Relaxed surfaces of Sr2AlLiMg2N4 (P21/m)

Miller indices refer to the conventional cell with roughly a = 6.2 Å, b = 7.2 Å, c = 6.1 Å, beta = 90.3°. A slab's termination, or an adsorbate's site, needn't be the most stable one. Unless it was free, the lattice is the bulk crystal's, which may come from another functional.

A (12-1) slab (8 Al, 8 Li, 16 Mg, 32 N and 16 Sr atoms), relaxed in r2SCAN with the first 36 atoms held:
80
Lattice="8.6686 0 0 0.0863 11.2957 0 0 0 25.6103" pbc="T T F"
Li 6.481 2.627 10.702
Mg 4.091 5.678 10.732
N 1.73 10.296 11.109
N 3.699 7.712 11.167
Sr 6.647 7.568 11.287
N 8.13 1.773 11.408
N 2.647 4.268 11.423
Sr 8.669 4.584 11.418
N 6.021 4.9 11.414
N 0.538 7.396 11.429
Sr 4.377 10.232 11.418
Sr 2.021 1.601 11.55
N 4.969 1.457 11.669
N 7.025 10.169 11.728
Mg 4.577 3.491 12.105
Li 2.188 6.542 12.135
Al 6.706 0.726 12.274
Mg 0.286 9.352 12.364
Mg 4.091 7.757 13.247
Al 6.253 5.087 13.337
Mg 8.382 2.323 13.505
Li 2.19 10.567 13.475
N 7.99 4.356 13.941
N 6.021 6.94 13.882
Sr 2.27 4.212 14.06
N 6.938 0.913 14.196
Sr 4.291 1.229 14.192
N 1.644 1.545 14.188
N 4.829 4.04 14.202
Sr 8.669 6.877 14.192
N 3.839 9.713 14.181
Sr 6.399 9.541 14.324
N 0.678 9.397 14.443
N 2.647 6.813 14.501
Mg 0.2 0.135 14.878
Li 6.479 3.186 14.908
Mg 4.172 3.213 7.901
Li 2.127 6 7.973
Mg 8.41 8.994 8.103
Al 6.281 0.429 8.223
N 5.986 2.276 8.374
Sr 0.044 2.39 8.37
N 8.076 11.028 8.418
Sr 4.403 7.98 8.45
Sr 2.318 10.84 8.456
N 3.822 5.111 8.649
N 1.693 8.26 8.642
Sr 6.482 5.089 8.681
N 7.006 7.638 8.808
N 4.916 10.729 8.845
N 2.634 2.235 8.965
N 0.641 4.789 8.97
Mg 0.277 6.824 9.377
Al 2.358 4.096 9.523
Li 6.565 9.735 9.557
Mg 4.465 1.398 9.672
Mg 8.489 11.154 10.492
Al 1.972 8.431 10.562
Al 2.406 8.678 15.049
Mg 4.557 5.955 15.118
Mg 8.494 4.415 15.938
Al 1.934 1.717 16.088
Li 6.481 7.374 16.053
Mg 4.101 10.285 16.234
N 3.65 1.024 16.641
N 1.657 3.579 16.645
N 8.13 6.38 16.766
N 6.04 9.471 16.802
Sr 6.478 0.724 16.929
N 0.469 0.703 16.961
N 2.684 8.848 16.968
Sr 4.247 3.423 17.24
N 6.974 3.537 17.236
N 4.97 6.081 17.193
Sr 2.059 6.269 17.154
Sr 8.643 9.129 17.16
Al 6.679 5.385 17.387
Mg 4.636 8.115 17.507
Li 2.25 11.109 17.637
Mg 0.119 2.6 17.709

A (100) slab (4 Al, 4 Li, 8 Mg, 16 N and 8 Sr atoms), relaxed in r2SCAN:
40
Lattice="6.1128 0 0 0 7.1961 0 0 0 27.7472" pbc="T T F"
Sr 0.045 3.506 8.13
Sr 2.847 5.378 8.279
Li 0.194 6.784 9.178
N 2.095 3.302 9.397
N 2.054 0.076 9.48
N 5.477 1.701 9.533
N 4.908 5.306 9.517
Mg 4.049 0.248 9.951
Al 1.267 1.699 10.021
Mg 4.101 3.228 10.163
Mg 1.88 3.855 11.434
Al 5.026 5.397 11.524
Mg 1.964 6.875 11.527
Li 5.462 1.407 11.566
N 1.219 1.754 11.96
N 3.999 3.856 12.142
N 4.112 7.014 12.072
N 0.735 5.363 12.254
Sr 3.11 1.763 13.577
Sr 6.072 3.447 13.739
Sr 6.099 7.045 14.008
Sr 2.948 5.361 14.17
N 5.323 1.765 15.493
N 2.059 0.258 15.605
N 1.946 3.416 15.676
N 4.839 5.353 15.787
Al 1.032 1.799 16.223
Mg 4.094 3.277 16.22
Li 0.596 5.005 16.181
Mg 4.178 0.257 16.314
Mg 1.957 6.826 17.584
Al 4.791 5.297 17.726
Mg 2.009 3.846 17.796
N 1.15 1.708 18.231
N 0.581 5.299 18.215
N 4.004 3.674 18.268
N 3.963 6.9 18.351
Li 5.864 3.186 18.569
Sr 3.211 1.78 19.468
Sr 6.013 7.104 19.617

A (101) slab (6 Al, 6 Li, 12 Mg, 24 N and 12 Sr atoms), relaxed in r2SCAN:
60
Lattice="7.1961 0 0 0 8.7072 0 0 0 28.4023" pbc="T T F"
Sr 3.493 8.196 7.792
Mg 7.153 5.85 8.138
Mg 3.78 5.369 8.237
N 1.955 6.374 8.319
N 5.319 6.733 8.428
N 0.114 4.198 9.544
Sr 5.45 2.36 9.615
N 3.402 3.967 9.611
Al 1.791 5.11 9.783
Li 1.431 7.663 9.777
Sr 1.768 1.977 9.908
Li 5.572 5.351 9.991
Al 5.468 7.847 10.063
N 3.831 0.234 10.18
N 7.021 0.2 10.365
N 1.779 6.093 11.46
N 5.395 6.533 11.542
Mg 3.407 7.391 11.681
Mg 0.148 7.38 11.841
Sr 0.023 4.267 12.132
Sr 3.635 4.304 12.094
Mg 3.779 1.251 12.227
Mg 7.034 1.232 12.251
N 1.802 2.157 12.509
N 5.412 2.503 12.711
N 3.396 8.421 13.646
N 0.199 8.424 13.708
Al 1.806 0.783 13.911
Sr 5.376 6.679 14.083
Li 5.428 0.996 14.159
Li 1.83 3.229 14.243
Sr 1.777 6.253 14.32
Al 5.404 3.442 14.491
N 3.797 4.508 14.694
N 6.994 4.511 14.756
N 1.814 1.722 15.691
N 5.4 2.068 15.893
Mg 0.181 2.973 16.176
Mg 3.435 2.993 16.151
Sr 0.037 8.628 16.308
Sr 3.621 8.665 16.271
Mg 3.746 5.552 16.561
Mg 7.005 5.541 16.722
N 1.797 6.399 16.861
N 5.377 6.839 16.943
N 3.423 4.024 18.037
N 0.233 3.991 18.222
Al 1.869 5.085 18.339
Li 1.974 7.581 18.411
Sr 5.366 2.248 18.494
Li 5.029 5.269 18.625
Al 5.389 7.822 18.619
N 7 0.258 18.791
Sr 1.852 1.865 18.787
N 3.712 0.027 18.858
N 1.721 6.199 19.975
N 5.553 6.558 20.083
Mg 0.182 7.563 20.165
Mg 3.555 7.082 20.264
Sr 7.091 4.736 20.611
